Relaxed structures: P63/mmc Hf(10-10) on Ima2 Ca2Al2O5(110)

5 cells of Hf(10-10) on 2 of Ca2Al2O5(110), with [2-423] along [1-1-1]; the film is strained by +2.0% and −1.8% in the plane and −0.2% along its normal. The learned potential PET-MAD placed the film on the substrate, for up to three pairs of terminations. DFT then relaxed up to 6 Å on each side of the interface, with the rest of the substrate held and the rest of the film rigid, and the same atoms of each slab alone.

The interface (Al32Ca32Hf50O80), relaxed in r2SCAN+rVV10:
194
Lattice="-2.6071 7.6774 0 -10.4283 0 0 0 0 48" pbc="T T F"
O -10.393 2.185 7.227
O -5.082 2.27 7.327
Ca -7.088 1.222 7.494
Ca -3.099 1.309 7.611
Al -10.337 0.573 7.737
O -11.585 7.491 8.343
O -3.831 7.471 8.437
Al -10.734 3.255 8.621
O -9.04 7.233 8.553
Al -5.371 3.307 8.683
O -10.54 4.955 8.654
O -4.974 4.983 8.729
O -6.425 7.331 8.667
O -2.059 3.001 8.926
O -7.153 3.1 8.946
Ca -7.726 5.465 8.859
Ca -2.574 5.311 9.012
Al -10.364 6.591 9.56
Al -5.143 6.596 9.635
O -9.811 2.605 10.009
O -4.553 2.6 10.126
Ca -5.238 0.393 10.336
Al -8.034 2.541 10.4
Al -2.801 2.521 10.495
Ca -10.419 0.449 10.573
O -7.707 0.859 10.682
O -2.332 0.898 10.827
O -11.701 6.123 10.799
O -9.091 5.987 10.857
O -6.446 6.002 10.883
O -3.833 6.101 10.866
O -7.753 3.698 11.691
O -2.48 3.79 11.655
Ca -10.394 4.21 11.697
Ca -5.186 4.202 11.721
Al -7.775 5.643 12.136
Al -2.547 5.69 12.172
Ca -10.372 7.187 12.55
O -5.098 0 12.601
Ca -5.245 7.177 12.596
O -12.864 7.638 12.681
O -11.688 5.337 13.481
O -9.081 5.346 13.457
O -6.474 5.337 13.481
O -3.867 5.346 13.457
O -10.302 2.938 13.691
O -5.088 2.938 13.691
Al -10.634 1.226 13.793
Al -5.42 1.226 13.793
Ca -7.805 3.332 14.017
Ca -2.591 3.332 14.017
O -7.176 1.109 14.104
O -1.962 1.109 14.104
Al -10.378 4.732 14.68
Al -5.164 4.732 14.68
O -9.783 0.677 15.255
O -4.569 0.677 15.255
Ca -7.805 6.133 15.342
Ca -2.591 6.133 15.342
Al -8.027 0.561 15.566
Al -2.813 0.561 15.566
O -10.302 6.526 15.668
O -5.088 6.526 15.668
O -11.688 4.127 15.878
O -9.081 4.118 15.902
O -6.474 4.127 15.878
O -3.867 4.118 15.902
O -7.695 1.784 16.768
O -2.481 1.784 16.768
Ca -10.412 2.295 16.782
Ca -5.198 2.295 16.782
Al -7.771 3.786 17.203
Al -2.557 3.786 17.203
Ca -10.412 5.276 17.625
Ca -5.198 5.276 17.625
O -7.695 5.787 17.639
O -2.481 5.787 17.639
O -6.474 3.445 18.529
O -1.26 3.445 18.529
O -9.081 3.454 18.505
O -3.867 3.454 18.505
O -10.302 1.045 18.739
O -5.088 1.045 18.739
Al -8.027 7.01 18.841
Al -2.813 7.01 18.841
Ca -7.805 1.439 19.065
Ca -2.591 1.439 19.065
O -9.783 6.894 19.151
O -4.569 6.894 19.151
Al -10.378 2.839 19.727
Al -5.164 2.839 19.727
O -12.39 6.462 20.303
O -7.176 6.462 20.303
Ca -7.805 4.24 20.389
Ca -2.591 4.24 20.389
Al -10.634 6.346 20.614
Al -5.42 6.346 20.614
O -10.302 4.633 20.716
O -5.088 4.633 20.716
O -6.474 2.234 20.926
O -1.26 2.234 20.926
O -9.081 2.225 20.95
O -3.867 2.225 20.95
Ca -5.212 0.436 21.7
O -10.32 7.597 21.782
O -5.036 7.562 21.823
Ca -10.428 0.363 21.921
Al -7.793 1.912 22.277
Al -2.575 1.923 22.297
Ca -10.4 3.362 22.629
O -2.468 3.82 22.627
Ca -5.235 3.357 22.662
O -7.706 3.834 22.716
O -9.118 1.527 23.541
O -3.938 1.584 23.487
O -7.674 6.725 23.502
O -6.484 1.531 23.627
O -1.268 1.543 23.788
Al -2.813 4.879 23.931
Al -8.047 5.074 23.906
O -2.588 6.604 23.869
Ca -10.545 7.2 23.979
O -9.832 5.026 24.136
Ca -5.045 7.174 24.058
O -4.541 4.759 24.372
Al -5.155 0.579 24.519
Al -10.298 1.3 25.026
O -1.94 4.296 25.355
O -7.139 4.675 25.397
O -3.813 0.248 25.638
Al -10.61 4.339 25.567
Ca -7.587 2.321 25.673
O -6.423 0.03 25.774
O -9.826 2.85 25.785
O -8.997 0.249 25.897
Ca -2.904 2.176 25.915
Al -5.436 4.498 25.856
O -1.019 0.878 26.546
Ca -2.601 6.269 26.52
O -5.293 2.927 26.604
O -10.477 5.516 26.842
Ca -7.345 6.53 26.946
O -4.89 5.742 26.966
Al -10.302 7.358 26.995
Hf -0.849 1.331 28.51
Hf -5.462 2.916 28.672
Hf -10.169 4.927 28.833
Hf -4.6 6.079 28.95
Hf -6.619 0.102 29.46
Hf -8.383 2.404 29.809
Hf -3.624 0.814 29.927
Hf -2.576 3.803 29.859
Hf -12.078 6.912 29.898
Hf -7.332 5.312 30.026
Hf -10.696 3.026 31.641
Hf -1.317 0.024 31.692
Hf -5.984 1.657 31.71
Hf -4.95 4.574 31.687
Hf -9.698 6.064 31.752
Hf -8.838 0.752 32.566
Hf -3.112 2.309 32.619
Hf -7.842 3.842 32.646
Hf -2.121 5.351 32.599
Hf -6.79 6.917 32.586
Hf -0.795 1.532 34.47
Hf -5.487 3.068 34.47
Hf -10.18 4.603 34.47
Hf -4.445 6.139 34.47
Hf -9.137 7.674 34.47
Hf -3.662 0.766 35.357
Hf -8.354 2.301 35.357
Hf -2.619 3.837 35.357
Hf -7.311 5.372 35.357
Hf -12.004 6.908 35.357
Hf -6.013 1.53 37.206
Hf -10.706 3.065 37.206
Hf -4.97 4.601 37.206
Hf -9.663 6.136 37.206
Hf -3.927 7.672 37.206
Hf -8.877 0.764 38.118
Hf -3.141 2.3 38.118
Hf -7.834 3.835 38.118
Hf -2.098 5.371 38.118
Hf -6.791 6.906 38.118
Hf -0.794 1.522 39.916
Hf -5.487 3.058 39.916
Hf -10.18 4.593 39.916
Hf -4.444 6.129 39.916
Hf -9.137 7.664 39.916
Hf -3.662 0.755 40.794
Hf -8.354 2.291 40.794
Hf -2.619 3.826 40.794
Hf -7.312 5.362 40.794
Hf -12.004 6.897 40.794

The strained slab of P63/mmc Hf(10-10) alone (Hf50), relaxed in r2SCAN+rVV10:
50
Lattice="-2.6071 7.6774 0 -10.4283 0 0 0 0 25.6" pbc="T T F"
Hf -0.813 1.421 6.947
Hf -5.507 2.955 6.947
Hf -10.199 4.491 6.947
Hf -4.462 6.029 6.947
Hf -9.155 7.565 6.948
Hf -3.68 0.653 7.786
Hf -8.374 2.189 7.787
Hf -2.639 3.725 7.787
Hf -7.331 5.26 7.788
Hf -12.023 6.795 7.787
Hf -6.027 1.423 9.603
Hf -10.719 2.959 9.602
Hf -4.984 4.493 9.602
Hf -9.677 6.029 9.602
Hf -3.94 7.564 9.601
Hf -8.895 0.655 10.498
Hf -3.158 2.19 10.497
Hf -7.851 3.727 10.498
Hf -2.116 5.261 10.498
Hf -6.808 6.797 10.497
Hf -0.812 1.422 12.361
Hf -5.505 2.958 12.361
Hf -10.197 4.493 12.361
Hf -4.462 6.029 12.361
Hf -9.155 7.564 12.361
Hf -3.679 0.656 13.248
Hf -8.372 2.191 13.248
Hf -2.636 3.727 13.248
Hf -7.329 5.262 13.248
Hf -12.021 6.798 13.248
Hf -6.03 1.42 15.096
Hf -10.723 2.955 15.096
Hf -4.987 4.491 15.096
Hf -9.68 6.026 15.096
Hf -3.944 7.562 15.096
Hf -8.894 0.654 16.009
Hf -3.159 2.19 16.009
Hf -7.851 3.725 16.009
Hf -2.116 5.261 16.009
Hf -6.809 6.796 16.009
Hf -0.811 1.412 17.807
Hf -5.504 2.948 17.807
Hf -10.197 4.483 17.807
Hf -4.461 6.019 17.807
Hf -9.154 7.554 17.807
Hf -3.679 0.645 18.684
Hf -8.372 2.181 18.684
Hf -2.636 3.716 18.684
Hf -7.329 5.252 18.684
Hf -12.022 6.787 18.684
